Relaxed structures from a DFT study of In on Se's site in free-standing monolayer 2H-WSe2

They can include metastable forms and reference structures, such as a clean host or a free molecule. Learned potentials proposed many of the starting structures, and made any amorphous part.

A slab (InSe71W36, charge -1, net moment 2 μB), relaxed in HSE06:
108
Lattice="19.7233 0 0 -9.8616 17.0809 0 0 0 19" pbc="T T F"
Se -0.001 1.898 7.332
Se 3.294 1.9 7.4
Se 6.576 1.899 7.448
Se 13.148 1.898 7.448
Se 16.43 1.9 7.401
Se -1.649 4.748 7.4
Se 1.648 4.75 7.4
Se 4.934 4.747 7.443
Se 14.791 4.746 7.445
Se -3.288 7.592 7.448
Se 0 7.594 7.438
Se 3.289 7.593 7.448
Se -6.575 13.283 7.448
Se 6.574 13.282 7.448
Se 9.862 13.281 7.444
Se -8.218 16.126 7.401
Se -4.928 16.131 7.438
Se 4.928 16.13 7.438
Se 8.216 16.124 7.4
Se 9.862 1.899 7.459
Se 8.22 4.745 7.461
Se 11.505 4.744 7.461
Se 6.576 7.592 7.461
Se 9.863 7.591 7.466
Se 13.15 7.592 7.462
Se -4.931 10.437 7.459
Se -1.644 10.44 7.454
Se 1.644 10.44 7.453
Se 4.932 10.438 7.459
Se 8.218 10.437 7.461
Se 11.506 10.437 7.462
Se -3.286 13.283 7.453
Se 0 13.285 7.456
Se 3.285 13.283 7.453
Se -1.642 16.131 7.453
Se 1.641 16.131 7.454
W -0.001 0.049 9.016
W -1.601 2.822 9.017
W 1.601 2.822 9.016
W 3.27 0.01 9.072
W 6.57 0 9.106
W 9.861 -0.001 9.117
W 13.153 0 9.106
W 16.452 0.008 9.073
W 4.917 2.846 9.092
W 8.215 2.844 9.118
W 11.51 2.844 9.119
W 14.807 2.844 9.093
W -3.278 5.682 9.093
W 0 5.675 9.073
W 3.28 5.683 9.093
W 6.571 5.691 9.117
W 9.863 5.692 9.125
W 13.154 5.69 9.118
W -4.926 8.538 9.119
W -1.641 8.536 9.107
W 1.642 8.537 9.106
W 4.928 8.538 9.118
W 8.218 8.54 9.125
W 11.507 8.54 9.125
W -6.574 11.392 9.119
W -3.287 11.388 9.117
W 0 11.386 9.115
W 3.287 11.387 9.117
W 6.575 11.391 9.118
W 9.861 11.391 9.117
W -8.224 14.247 9.092
W -4.933 14.238 9.106
W -1.645 14.235 9.115
W 1.644 14.234 9.115
W 4.933 14.237 9.106
W 8.224 14.246 9.093
Se 3.218 1.899 10.729
Se 16.506 1.899 10.729
Se -1.61 4.683 10.73
Se 1.61 4.684 10.729
Se -8.254 16.191 10.728
Se 8.254 16.19 10.73
Se 6.551 1.897 10.766
Se 9.862 1.896 10.778
Se 13.173 1.896 10.767
Se 4.913 4.734 10.762
Se 8.212 4.741 10.78
Se 11.512 4.74 10.781
Se 14.812 4.733 10.762
Se -3.274 7.571 10.767
Se 0.001 7.563 10.752
Se 3.275 7.572 10.767
Se 6.569 7.588 10.781
Se 9.863 7.591 10.786
Se 13.156 7.587 10.781
Se -4.929 10.439 10.779
Se -1.642 10.431 10.774
Se 1.642 10.431 10.774
Se 4.93 10.439 10.778
Se 8.218 10.445 10.781
Se 11.506 10.445 10.781
Se -6.585 13.306 10.766
Se -3.293 13.29 10.774
Se 0 13.285 10.776
Se 3.293 13.29 10.774
Se 6.585 13.305 10.767
Se 9.862 13.306 10.762
Se -4.955 16.146 10.752
Se -1.651 16.135 10.774
Se 1.651 16.134 10.774
Se 4.955 16.145 10.752
In 0.013 1.895 11.668

A slab (InSe71W36, charge -2, net moment 1 μB), relaxed in HSE06:
108
Lattice="19.7233 0 0 -9.8616 17.0809 0 0 0 19" pbc="T T F"
Se -0.015 1.904 7.422
Se 3.298 1.885 7.462
Se 6.575 1.894 7.498
Se 9.859 1.897 7.504
Se 13.14 1.898 7.492
Se 16.414 1.903 7.455
Se 1.63 4.719 7.486
Se 4.92 4.739 7.502
Se 8.209 4.743 7.509
Se 11.495 4.746 7.504
Se -1.661 4.771 7.45
Se 14.779 4.753 7.485
Se -3.292 7.603 7.491
Se 0.001 7.588 7.492
Se 3.281 7.582 7.504
Se 6.567 7.59 7.515
Se 9.854 7.594 7.512
Se 13.142 7.599 7.503
Se -4.931 10.441 7.502
Se -1.638 10.439 7.498
Se 1.648 10.436 7.505
Se 4.932 10.437 7.513
Se 8.215 10.442 7.513
Se 11.502 10.443 7.507
Se -6.569 13.283 7.495
Se -3.275 13.279 7.496
Se 0.009 13.282 7.502
Se 3.293 13.285 7.505
Se 6.58 13.293 7.503
Se 9.862 13.292 7.499
Se -8.196 16.119 7.455
Se -4.91 16.12 7.479
Se -1.632 16.127 7.497
Se 1.648 16.129 7.499
Se 4.94 16.137 7.494
Se 8.235 16.152 7.483
W 16.444 0.033 9.137
W 0.078 0.055 9.098
W 1.615 2.755 9.105
W 4.919 2.833 9.15
W -1.646 2.864 9.075
W 14.79 2.85 9.135
W -3.291 5.698 9.135
W -0.031 5.679 9.136
W -8.21 14.246 9.147
W 8.226 14.253 9.149
W -6.56 17.065 9.13
W 13.153 0 9.154
W 8.214 2.841 9.165
W 11.503 2.845 9.161
W 3.271 5.677 9.152
W 6.563 5.686 9.168
W 9.854 5.693 9.169
W 13.142 5.698 9.157
W -4.931 8.544 9.16
W -1.642 8.541 9.153
W 1.639 8.535 9.161
W 4.92 8.536 9.171
W 8.212 8.543 9.173
W 11.502 8.545 9.168
W -6.571 11.391 9.163
W -3.281 11.386 9.16
W 0.003 11.385 9.163
W 3.288 11.388 9.169
W 6.573 11.397 9.171
W 9.862 11.397 9.166
W -4.918 14.231 9.151
W -1.635 14.23 9.159
W 1.649 14.234 9.163
W 4.936 14.242 9.161
W -3.279 17.071 9.152
W 0.006 17.077 9.161
Se 3.242 1.865 10.807
Se 6.559 1.888 10.816
Se 9.862 1.894 10.823
Se 13.165 1.9 10.812
Se 16.484 1.925 10.79
Se -1.642 4.703 10.796
Se 1.598 4.664 10.781
Se 4.905 4.725 10.816
Se 8.208 4.738 10.827
Se 11.506 4.743 10.822
Se 14.799 4.742 10.8
Se -3.281 7.581 10.811
Se -0.006 7.566 10.808
Se 3.269 7.568 10.823
Se 6.564 7.585 10.83
Se 9.858 7.593 10.829
Se 13.15 7.592 10.822
Se -4.927 10.44 10.821
Se -1.64 10.431 10.82
Se 1.643 10.431 10.825
Se 4.929 10.439 10.829
Se 8.218 10.448 10.829
Se 11.506 10.448 10.825
Se -6.572 13.3 10.814
Se -3.282 13.284 10.818
Se 0.005 13.283 10.823
Se 3.295 13.291 10.825
Se 6.588 13.312 10.822
Se 9.867 13.313 10.813
Se -4.93 16.13 10.806
Se -1.64 16.129 10.819
Se 1.654 16.134 10.821
Se -8.211 16.177 10.809
Se 4.956 16.152 10.807
Se 8.276 16.207 10.778
In -0.041 1.913 11.578

A slab (InSe71W36, charge +1), relaxed in rev-vdW-DF2:
108
Lattice="19.8263 0 0 -9.9132 17.1701 0 0 0 19" pbc="T T F"
Se 0 1.907 7.082
Se 3.294 1.931 7.245
Se 16.532 1.931 7.245
Se -1.668 4.749 7.245
Se 1.667 4.749 7.245
Se -8.287 16.213 7.245
Se 8.286 16.213 7.245
Se 6.606 1.916 7.302
Se 9.913 1.914 7.314
Se 13.219 1.916 7.302
Se 4.962 4.773 7.298
Se 8.263 4.772 7.318
Se 11.563 4.772 7.318
Se 14.863 4.773 7.299
Se -3.311 7.625 7.302
Se -0.001 7.63 7.285
Se 3.31 7.625 7.302
Se 6.612 7.631 7.318
Se 9.913 7.631 7.323
Se 13.214 7.631 7.318
Se -4.962 10.489 7.314
Se -1.656 10.49 7.305
Se 1.655 10.49 7.305
Se 4.961 10.49 7.314
Se 8.262 10.49 7.318
Se 11.563 10.489 7.318
Se 9.913 13.347 7.298
Se -6.618 13.352 7.302
Se -3.308 13.352 7.305
Se 0 13.354 7.306
Se 3.307 13.353 7.305
Se 6.617 13.352 7.302
Se -4.958 16.216 7.285
Se -1.653 16.22 7.305
Se 1.652 16.22 7.305
Se 4.957 16.217 7.285
W 3.266 0.022 8.927
W 16.56 0.022 8.928
W 0 0.124 8.861
W -1.545 2.799 8.861
W 1.544 2.799 8.861
W -0.001 5.679 8.927
W 6.596 0.006 8.977
W 9.913 0.003 8.989
W 13.23 0.006 8.978
W 4.931 2.865 8.969
W 8.254 2.862 8.995
W 11.572 2.862 8.996
W 14.895 2.864 8.97
W 3.294 5.7 8.969
W 6.604 5.721 8.996
W 9.913 5.723 9.004
W 13.221 5.721 8.996
W 16.531 5.7 8.97
W -4.954 8.578 8.995
W -1.652 8.57 8.977
W 1.651 8.57 8.977
W 4.953 8.578 8.995
W 8.26 8.585 9.004
W 11.565 8.585 9.004
W -3.307 11.445 8.989
W -0.001 11.442 8.985
W 3.306 11.445 8.989
W -6.613 11.452 8.995
W 6.612 11.452 8.995
W 9.913 11.451 8.996
W -4.969 14.316 8.977
W -1.657 14.31 8.985
W 1.656 14.31 8.985
W 4.968 14.316 8.978
W 8.276 14.328 8.97
W 11.55 14.328 8.97
Se 3.199 1.908 10.6
Se 16.628 1.909 10.6
Se -1.6 4.677 10.6
Se 1.6 4.677 10.6
Se -0.001 7.583 10.637
Se -4.998 16.24 10.637
Se 4.997 16.24 10.638
Se -8.315 16.307 10.6
Se 8.314 16.307 10.6
Se 6.579 1.907 10.662
Se 9.913 1.906 10.674
Se 13.247 1.907 10.662
Se 4.938 4.759 10.664
Se 8.254 4.765 10.681
Se 11.571 4.765 10.681
Se 14.888 4.759 10.664
Se -3.29 7.605 10.662
Se 3.289 7.605 10.662
Se 6.602 7.628 10.681
Se 9.913 7.631 10.687
Se 13.224 7.627 10.681
Se -4.956 10.493 10.674
Se -1.651 10.48 10.663
Se 1.65 10.48 10.664
Se 4.955 10.493 10.674
Se 8.26 10.5 10.681
Se 11.565 10.5 10.681
Se -6.624 13.38 10.662
Se -3.315 13.362 10.663
Se -0.001 13.354 10.665
Se 3.314 13.362 10.664
Se 6.623 13.38 10.662
Se 9.913 13.375 10.664
Se -1.664 16.221 10.663
Se 1.663 16.221 10.664
In 0.014 1.909 11.918

A slab (InSe71W36, net moment 1 μB), relaxed in rev-vdW-DF2:
108
Lattice="19.8263 0 0 -9.9132 17.1701 0 0 0 19" pbc="T T F"
Se 0.021 1.92 7.196
Se 3.323 1.92 7.309
Se 16.522 1.919 7.325
Se 1.672 4.78 7.309
Se 8.271 16.211 7.325
Se 6.617 1.912 7.369
Se 9.917 1.911 7.384
Se 13.218 1.912 7.376
Se -1.654 4.727 7.353
Se 4.973 4.779 7.359
Se 8.272 4.774 7.386
Se 11.572 4.772 7.393
Se 14.873 4.769 7.382
Se -3.305 7.617 7.387
Se -0.003 7.624 7.366
Se 3.312 7.636 7.369
Se 6.618 7.638 7.386
Se 9.921 7.635 7.398
Se 13.222 7.631 7.401
Se -4.962 10.489 7.399
Se -1.659 10.487 7.387
Se 1.649 10.49 7.379
Se 4.961 10.494 7.384
Se 8.267 10.496 7.393
Se 11.567 10.496 7.401
Se 3.299 13.348 7.375
Se -6.621 13.361 7.387
Se -3.313 13.351 7.387
Se -0.007 13.35 7.382
Se 6.613 13.352 7.376
Se 9.914 13.357 7.382
Se -8.298 16.236 7.353
Se -4.964 16.217 7.366
Se -1.656 16.215 7.378
Se 1.644 16.214 7.375
Se 4.942 16.208 7.353
W 1.615 2.84 8.93
W 3.28 0.036 9.014
W 13.22 -0.001 9.048
W 16.531 0.005 9.008
W -0.077 0.135 8.965
W -1.573 2.727 8.966
W 4.948 2.869 9.03
W 14.891 2.853 9.048
W 0.019 5.685 9.014
W 3.306 5.712 9.03
W 4.957 14.31 9.048
W 8.264 14.33 9.048
W 6.598 0.005 9.051
W 9.909 0 9.06
W 8.26 2.862 9.062
W 11.572 2.859 9.067
W 6.613 5.725 9.06
W 9.919 5.724 9.075
W 13.227 5.716 9.075
W 16.536 5.694 9.054
W -4.948 8.577 9.079
W -1.648 8.569 9.061
W 1.651 8.573 9.051
W 4.957 8.584 9.062
W 8.265 8.589 9.075
W 11.57 8.587 9.082
W -3.307 11.445 9.072
W -0.002 11.441 9.063
W 3.303 11.443 9.06
W -6.611 11.458 9.078
W 6.61 11.453 9.067
W 9.912 11.458 9.075
W -4.968 14.319 9.06
W -1.658 14.309 9.062
W 1.649 14.307 9.057
W 11.547 14.335 9.053
Se 3.232 1.928 10.683
Se 6.585 1.912 10.729
Se 9.912 1.905 10.744
Se 13.239 1.9 10.735
Se 16.593 1.878 10.703
Se -1.594 4.651 10.673
Se 1.634 4.697 10.683
Se 14.893 4.75 10.743
Se 4.947 4.764 10.723
Se 8.258 4.767 10.747
Se -3.284 7.599 10.746
Se 0.006 7.585 10.719
Se 3.297 7.609 10.729
Se 6.605 7.629 10.747
Se -1.65 10.48 10.745
Se 1.65 10.479 10.738
Se 4.954 10.493 10.744
Se -6.626 13.388 10.746
Se -3.314 13.363 10.745
Se -0.003 13.353 10.741
Se 3.306 13.357 10.735
Se 6.613 13.377 10.735
Se 9.908 13.384 10.742
Se -4.994 16.244 10.719
Se -1.665 16.222 10.738
Se 1.655 16.217 10.735
Se 4.974 16.226 10.714
Se -8.334 16.325 10.673
Se 8.271 16.292 10.703
Se 11.573 4.762 10.754
Se 9.915 7.632 10.759
Se 13.226 7.625 10.759
Se -4.955 10.493 10.756
Se 8.259 10.502 10.754
Se 11.565 10.503 10.759
In 0.04 1.931 11.804

A slab (InSe71W36, charge -1, net moment 2 μB), relaxed in rev-vdW-DF2:
108
Lattice="19.8263 0 0 -9.9132 17.1701 0 0 0 19" pbc="T T F"
Se 0.001 1.907 7.312
Se 3.305 1.914 7.395
Se 6.608 1.909 7.435
Se 9.913 1.909 7.445
Se 13.217 1.909 7.433
Se 16.523 1.914 7.394
Se -1.658 4.766 7.393
Se 1.657 4.765 7.394
Se 4.957 4.77 7.432
Se 8.261 4.769 7.447
Se 11.565 4.769 7.447
Se 14.868 4.77 7.431
Se -3.305 7.631 7.433
Se 0 7.63 7.424
Se 3.305 7.63 7.434
Se 6.608 7.631 7.447
Se 13.218 7.632 7.447
Se -4.958 10.492 7.445
Se -1.652 10.494 7.437
Se 1.653 10.494 7.437
Se 4.958 10.492 7.444
Se 8.261 10.493 7.447
Se 11.566 10.493 7.447
Se -6.609 13.354 7.435
Se -3.303 13.354 7.438
Se 0 13.354 7.44
Se 3.304 13.354 7.437
Se 6.61 13.355 7.434
Se 9.914 13.354 7.432
Se -8.266 16.214 7.395
Se -4.957 16.216 7.426
Se -1.651 16.216 7.438
Se 1.651 16.216 7.437
Se 4.957 16.216 7.424
Se 8.268 16.214 7.394
Se 9.913 7.631 7.451
W 0 0.068 9.034
W -1.594 2.828 9.033
W 1.594 2.827 9.034
W 3.286 0.012 9.084
W 6.605 -0.001 9.113
W 9.913 -0.002 9.121
W 13.222 -0.001 9.111
W 16.542 0.011 9.081
W 4.941 2.859 9.102
W 8.256 2.858 9.124
W 11.57 2.858 9.123
W 14.885 2.858 9.1
W -3.295 5.712 9.1
W -0.001 5.701 9.082
W 3.294 5.712 9.101
W 6.603 5.72 9.123
W 9.913 5.721 9.13
W 13.223 5.72 9.122
W -4.951 8.582 9.123
W -1.649 8.581 9.111
W 1.649 8.581 9.111
W 4.951 8.582 9.124
W 8.259 8.586 9.13
W 11.567 8.586 9.129
W -3.303 11.447 9.121
W 0 11.445 9.118
W 3.303 11.448 9.121
W -6.608 11.453 9.124
W 6.608 11.453 9.124
W 9.913 11.453 9.123
W -8.265 14.323 9.101
W -4.958 14.312 9.113
W -1.653 14.309 9.119
W 1.653 14.309 9.118
W 4.958 14.313 9.111
W 8.266 14.324 9.101
Se 3.232 1.91 10.76
Se 6.586 1.905 10.794
Se 9.913 1.905 10.802
Se 13.241 1.905 10.792
Se 16.595 1.909 10.758
Se -1.618 4.706 10.759
Se 1.616 4.705 10.759
Se 4.936 4.758 10.789
Se 8.254 4.765 10.806
Se 11.572 4.765 10.805
Se 14.89 4.758 10.788
Se -3.291 7.612 10.792
Se 0 7.602 10.778
Se 3.29 7.612 10.793
Se 6.601 7.628 10.805
Se 9.913 7.631 10.809
Se 13.225 7.628 10.805
Se -4.954 10.494 10.802
Se -1.65 10.485 10.798
Se 1.651 10.486 10.797
Se 4.954 10.494 10.802
Se 8.26 10.501 10.805
Se 11.566 10.501 10.805
Se -6.618 13.376 10.794
Se -3.309 13.359 10.798
Se 0.001 13.354 10.799
Se 3.31 13.36 10.798
Se 6.618 13.376 10.793
Se 9.914 13.378 10.789
Se -4.981 16.23 10.78
Se -1.659 16.218 10.798
Se 1.66 16.218 10.797
Se 4.982 16.231 10.778
Se -8.299 16.279 10.76
Se 8.299 16.279 10.759
In 0 1.908 11.688

A slab (InSe71W36, charge -2, net moment 1 μB), relaxed in rev-vdW-DF2:
108
Lattice="19.8263 0 0 -9.9132 17.1701 0 0 0 19" pbc="T T F"
Se 0.002 1.89 7.389
Se -1.648 4.78 7.446
Se 1.652 4.786 7.441
Se -8.257 16.197 7.437
Se 8.253 16.193 7.433
Se 3.271 1.915 7.471
Se 6.597 1.907 7.483
Se 9.914 1.909 7.493
Se 13.23 1.906 7.483
Se 16.558 1.913 7.473
Se 4.948 4.765 7.481
Se 8.258 4.764 7.496
Se 11.571 4.764 7.497
Se 14.881 4.763 7.483
Se -3.3 7.633 7.479
Se 0 7.649 7.462
Se 3.301 7.635 7.478
Se 6.605 7.625 7.491
Se 9.914 7.623 7.495
Se 13.223 7.624 7.492
Se -4.955 10.491 7.485
Se -1.653 10.504 7.477
Se 1.652 10.504 7.476
Se 4.955 10.491 7.484
Se 8.258 10.485 7.486
Se 11.569 10.485 7.487
Se -6.604 13.349 7.473
Se 6.603 13.347 7.472
Se 9.913 13.34 7.465
Se -3.304 13.359 7.479
Se -0.001 13.362 7.482
Se 3.302 13.358 7.478
Se -4.963 16.221 7.47
Se -1.653 16.22 7.484
Se 1.652 16.22 7.484
Se 4.96 16.219 7.469
W 19.818 0.005 9.077
W -1.538 2.88 9.112
W 1.544 2.892 9.107
W 4.935 2.857 9.15
W 0.003 5.735 9.133
W 3.287 5.722 9.149
W 8.261 14.307 9.136
W 11.563 14.307 9.136
W -6.638 17.156 9.136
W 6.636 17.151 9.136
W 9.913 -0.001 9.167
W 8.252 2.853 9.171
W 11.575 2.853 9.172
W 14.893 2.855 9.152
W -3.285 5.72 9.151
W 6.597 5.717 9.168
W 9.914 5.716 9.175
W 13.232 5.716 9.169
W -4.949 8.584 9.166
W -1.647 8.597 9.153
W 1.647 8.597 9.153
W 4.95 8.585 9.165
W 8.258 8.58 9.17
W 11.57 8.58 9.171
W -6.606 11.448 9.163
W 6.606 11.447 9.162
W 9.913 11.443 9.159
W -3.303 11.453 9.161
W 0 11.454 9.159
W 3.302 11.452 9.161
W -4.956 14.314 9.154
W -1.654 14.312 9.162
W 1.653 14.311 9.162
W 4.954 14.312 9.153
W -3.313 17.167 9.16
W 3.311 17.166 9.16
Se 3.204 1.916 10.795
Se 6.578 1.902 10.842
Se 9.913 1.904 10.849
Se 13.248 1.901 10.842
Se 16.622 1.91 10.797
Se -1.603 4.745 10.831
Se 1.608 4.748 10.833
Se 4.927 4.757 10.834
Se 8.251 4.763 10.849
Se 11.576 4.762 10.85
Se 14.902 4.755 10.836
Se -3.287 7.624 10.837
Se 0.001 7.629 10.826
Se 3.288 7.625 10.835
Se 6.599 7.626 10.847
Se 13.229 7.626 10.848
Se -4.953 10.496 10.843
Se -1.651 10.498 10.84
Se 1.651 10.497 10.839
Se 4.953 10.496 10.842
Se 8.26 10.496 10.843
Se 11.567 10.496 10.843
Se -6.616 13.37 10.833
Se -3.311 13.362 10.84
Se -0.001 13.359 10.841
Se 3.309 13.361 10.84
Se 6.615 13.369 10.832
Se 9.913 13.365 10.822
Se -4.984 16.227 10.828
Se -1.66 16.219 10.844
Se 1.659 16.218 10.844
Se 4.981 16.224 10.828
Se 8.299 16.246 10.814
Se -8.306 16.25 10.81
Se 9.914 7.628 10.85
In 0.003 1.87 11.611
